Relaxed structures: P63mc CdSe(11-20) on Pnma GeSe(100)

2 cells of CdSe(11-20) on 6 of GeSe(100), with [1-100] along [010]; the film is strained by +1.0% and −2.7% in the plane and +0.9% along its normal. The learned potential PET-MAD placed the film on the substrate, for up to three pairs of terminations. DFT then relaxed up to 6 Å on each side of the interface, with the rest of the substrate held and the rest of the film rigid, and the same atoms of each slab alone.

The interface (44 Cd, 60 Ge and 104 Se atoms), relaxed in r2SCAN+rVV10:
208
Lattice="7.5709 0 0 0 13.7133 0 0 0 64" pbc="T T F"
Ge 2.833 2.819 7.129
Ge 6.619 2.819 7.129
Ge 2.833 7.39 7.129
Ge 6.619 7.39 7.129
Ge 2.833 11.962 7.129
Ge 6.619 11.962 7.129
Se 0.943 4.536 7.341
Se 4.729 4.536 7.341
Se 0.943 9.107 7.341
Se 4.729 9.107 7.341
Se 0.943 13.678 7.341
Se 4.729 13.678 7.341
Se 2.837 2.262 9.602
Se 6.622 2.262 9.602
Se 2.837 6.833 9.602
Se 6.622 6.833 9.602
Se 2.837 11.404 9.602
Se 6.622 11.404 9.602
Ge 0.944 0.552 9.818
Ge 4.729 0.552 9.818
Ge 0.944 5.123 9.818
Ge 4.729 5.123 9.818
Ge 0.944 9.694 9.818
Ge 4.729 9.694 9.818
Ge 2.839 4.04 12.646
Ge 6.625 4.04 12.646
Ge 2.839 8.611 12.646
Ge 6.625 8.611 12.646
Ge 2.839 13.182 12.646
Ge 6.625 13.182 12.646
Se 0.946 2.337 12.913
Se 4.732 2.337 12.913
Se 0.946 6.908 12.913
Se 4.732 6.908 12.913
Se 0.946 11.479 12.913
Se 4.732 11.479 12.913
Se 2.839 0.052 15.142
Se 6.625 0.052 15.142
Se 2.839 4.623 15.142
Se 6.625 4.623 15.142
Se 2.839 9.194 15.142
Se 6.625 9.194 15.142
Ge 0.946 1.754 15.41
Ge 4.732 1.754 15.41
Ge 0.946 6.325 15.41
Ge 4.732 6.325 15.41
Ge 0.946 10.896 15.41
Ge 4.732 10.896 15.41
Ge 2.839 2.817 18.098
Ge 6.625 2.817 18.098
Ge 2.839 7.388 18.098
Ge 6.625 7.388 18.098
Ge 2.839 11.959 18.098
Ge 6.625 11.959 18.098
Se 0.946 4.519 18.366
Se 4.732 4.519 18.366
Se 0.946 9.091 18.366
Se 4.732 9.091 18.366
Se 0.946 13.662 18.366
Se 4.732 13.662 18.366
Se 2.839 2.234 20.594
Se 6.625 2.234 20.594
Se 2.839 6.805 20.594
Se 6.625 6.805 20.594
Se 2.839 11.376 20.594
Se 6.625 11.376 20.594
Ge 0.946 0.531 20.862
Ge 4.732 0.531 20.862
Ge 0.946 5.103 20.862
Ge 4.732 5.103 20.862
Ge 0.946 9.674 20.862
Ge 4.732 9.674 20.862
Ge 2.839 4.04 23.55
Ge 6.625 4.04 23.55
Ge 2.839 8.611 23.55
Ge 6.625 8.611 23.55
Ge 2.839 13.182 23.55
Ge 6.625 13.182 23.55
Se 0.946 2.337 23.818
Se 4.732 2.337 23.818
Se 0.946 6.908 23.818
Se 4.732 6.908 23.818
Se 0.946 11.479 23.818
Se 4.732 11.479 23.818
Se 2.839 0.052 26.046
Se 6.625 0.052 26.046
Se 2.839 4.623 26.046
Se 6.625 4.623 26.046
Se 2.839 9.194 26.046
Se 6.625 9.194 26.046
Ge 0.946 1.754 26.314
Ge 4.732 1.754 26.314
Ge 0.946 6.325 26.314
Ge 4.732 6.325 26.314
Ge 0.946 10.896 26.314
Ge 4.732 10.896 26.314
Ge 2.827 2.863 29.079
Ge 2.845 7.429 29.143
Ge 2.853 11.973 29.112
Ge 6.628 2.848 29.156
Ge 6.648 7.415 29.171
Se 4.749 9.13 29.245
Ge 6.611 11.951 29.172
Se 0.935 13.675 29.199
Se 0.941 4.568 29.324
Se 4.736 4.576 29.34
Se 4.738 13.68 29.447
Se 0.956 9.137 29.54
Se 2.796 2.274 31.565
Se 2.877 6.858 31.625
Se 2.869 11.43 31.629
Ge 0.933 0.495 31.679
Se 6.627 2.273 31.665
Se 6.622 6.853 31.662
Se 6.635 11.433 31.715
Ge 0.964 5.141 31.848
Ge 4.749 5.114 31.814
Ge 4.748 9.635 31.773
Ge 4.699 0.624 31.916
Ge 0.974 9.826 31.975
Se 4.099 3.011 34.813
Se 1.192 6.4 34.774
Se 4.033 9.933 34.775
Se 1.182 13.37 34.779
Cd 1.61 8.961 34.857
Cd 3.503 12.395 35.273
Cd 1.799 2.066 35.429
Cd 3.501 5.452 35.371
Se 0.155 9.905 36.932
Cd 5.153 9.22 37.026
Cd 0.107 12.551 37.025
Cd 5.191 2.31 37.071
Se 0.137 3.136 37.129
Cd 0.092 5.796 37.06
Se 5.126 6.559 37.086
Se 5.147 13.372 37.075
Cd 1.352 9.213 39.194
Se 3.899 9.957 39.24
Se 1.36 13.369 39.227
Cd 1.399 2.296 39.285
Se 3.909 3.116 39.252
Cd 3.875 5.761 39.27
Se 1.359 6.565 39.25
Cd 3.891 12.595 39.264
Cd 5.165 2.326 41.423
Se 0.116 3.115 41.422
Cd 0.116 5.754 41.423
Se 5.163 6.544 41.423
Cd 5.165 9.183 41.423
Se 0.116 9.972 41.422
Cd 0.116 12.61 41.423
Se 5.163 13.4 41.423
Cd 1.38 2.326 43.606
Se 3.902 3.115 43.605
Cd 3.901 5.754 43.606
Se 1.378 6.544 43.606
Cd 1.38 9.183 43.606
Se 3.902 9.972 43.605
Cd 3.901 12.61 43.606
Se 1.378 13.4 43.606
Cd 5.165 2.326 45.789
Se 0.116 3.115 45.788
Cd 0.116 5.754 45.789
Se 5.163 6.544 45.789
Cd 5.165 9.183 45.789
Se 0.116 9.972 45.788
Cd 0.116 12.61 45.789
Se 5.163 13.4 45.789
Cd 1.38 2.326 47.972
Se 3.902 3.115 47.971
Cd 3.901 5.754 47.972
Se 1.378 6.544 47.972
Cd 1.38 9.183 47.972
Se 3.902 9.972 47.971
Cd 3.901 12.61 47.972
Se 1.378 13.4 47.972
Cd 5.165 2.326 50.155
Se 0.116 3.115 50.154
Cd 0.116 5.754 50.155
Se 5.163 6.544 50.155
Cd 5.165 9.183 50.155
Se 0.116 9.972 50.154
Cd 0.116 12.61 50.155
Se 5.163 13.4 50.155
Cd 1.403 2.296 52.289
Cd 3.882 5.724 52.291
Cd 1.403 9.152 52.289
Cd 3.882 12.581 52.291
Se 3.923 3.084 52.362
Se 1.359 6.512 52.362
Se 3.923 9.941 52.362
Se 1.359 13.369 52.362
Se 0.143 3.08 54.477
Se 5.139 6.508 54.48
Se 0.143 9.936 54.477
Se 5.139 13.365 54.48
Cd 5.171 2.309 54.597
Cd 0.115 5.737 54.595
Cd 5.171 9.166 54.597
Cd 0.115 12.593 54.595
Cd 1.819 1.969 56.148
Cd 1.819 8.826 56.148
Cd 3.466 5.401 56.155
Cd 3.466 12.258 56.155
Se 4.057 3.003 56.858
Se 1.225 6.43 56.858
Se 4.057 9.86 56.858
Se 1.225 13.286 56.858

The strained slab of P63mc CdSe(11-20) alone (44 Cd and 44 Se atoms), relaxed in r2SCAN+rVV10:
88
Lattice="7.5709 0 0 0 13.7133 0 0 0 35.84" pbc="T T F"
Se 4.052 3.015 6.853
Se 1.22 6.442 6.853
Se 4.053 9.872 6.85
Se 1.218 13.299 6.851
Cd 1.813 1.982 7.561
Cd 3.461 5.412 7.555
Cd 1.815 8.837 7.561
Cd 3.459 12.269 7.555
Cd 5.166 2.32 9.112
Cd 0.109 5.75 9.116
Cd 5.164 9.179 9.112
Cd 0.109 12.604 9.115
Se 0.136 3.092 9.232
Se 5.133 6.52 9.229
Se 0.137 9.947 9.231
Se 5.134 13.375 9.229
Se 3.917 3.095 11.347
Se 1.353 6.524 11.349
Se 3.918 9.953 11.348
Se 1.353 13.381 11.349
Cd 1.397 2.307 11.418
Cd 3.877 5.735 11.417
Cd 1.398 9.164 11.419
Cd 3.876 12.593 11.418
Cd 5.159 2.337 13.554
Se 0.11 3.127 13.554
Cd 0.11 5.765 13.554
Se 5.157 6.555 13.555
Cd 5.159 9.194 13.554
Se 0.11 9.983 13.554
Cd 0.11 12.621 13.554
Se 5.157 13.411 13.555
Cd 1.373 2.337 15.737
Se 3.896 3.127 15.737
Cd 3.895 5.765 15.738
Se 1.372 6.555 15.738
Cd 1.373 9.194 15.737
Se 3.896 9.983 15.737
Cd 3.895 12.621 15.738
Se 1.372 13.411 15.738
Cd 5.159 2.337 17.92
Se 0.11 3.127 17.92
Cd 0.11 5.765 17.921
Se 5.157 6.555 17.921
Cd 5.159 9.194 17.92
Se 0.11 9.983 17.92
Cd 0.11 12.621 17.921
Se 5.157 13.411 17.921
Cd 1.373 2.337 20.104
Se 3.896 3.127 20.103
Cd 3.895 5.765 20.104
Se 1.372 6.555 20.104
Cd 1.373 9.194 20.104
Se 3.896 9.983 20.103
Cd 3.895 12.621 20.104
Se 1.372 13.411 20.104
Cd 5.159 2.337 22.287
Se 0.11 3.127 22.286
Cd 0.11 5.765 22.287
Se 5.157 6.555 22.287
Cd 5.159 9.194 22.287
Se 0.11 9.983 22.286
Cd 0.11 12.621 22.287
Se 5.157 13.411 22.287
Cd 1.397 2.307 24.42
Cd 3.876 5.735 24.422
Cd 1.397 9.163 24.42
Cd 3.876 12.592 24.422
Se 3.917 3.095 24.494
Se 1.353 6.523 24.493
Se 3.917 9.952 24.494
Se 1.353 13.38 24.493
Se 0.136 3.091 26.608
Se 5.133 6.519 26.611
Se 0.136 9.947 26.608
Se 5.133 13.376 26.611
Cd 5.165 2.321 26.728
Cd 0.108 5.748 26.726
Cd 5.165 9.177 26.728
Cd 0.108 12.604 26.726
Cd 1.813 1.98 28.28
Cd 3.46 5.412 28.286
Cd 1.813 8.837 28.28
Cd 3.46 12.269 28.286
Se 4.051 3.014 28.989
Se 1.219 6.441 28.99
Se 4.051 9.871 28.989
Se 1.219 13.298 28.99
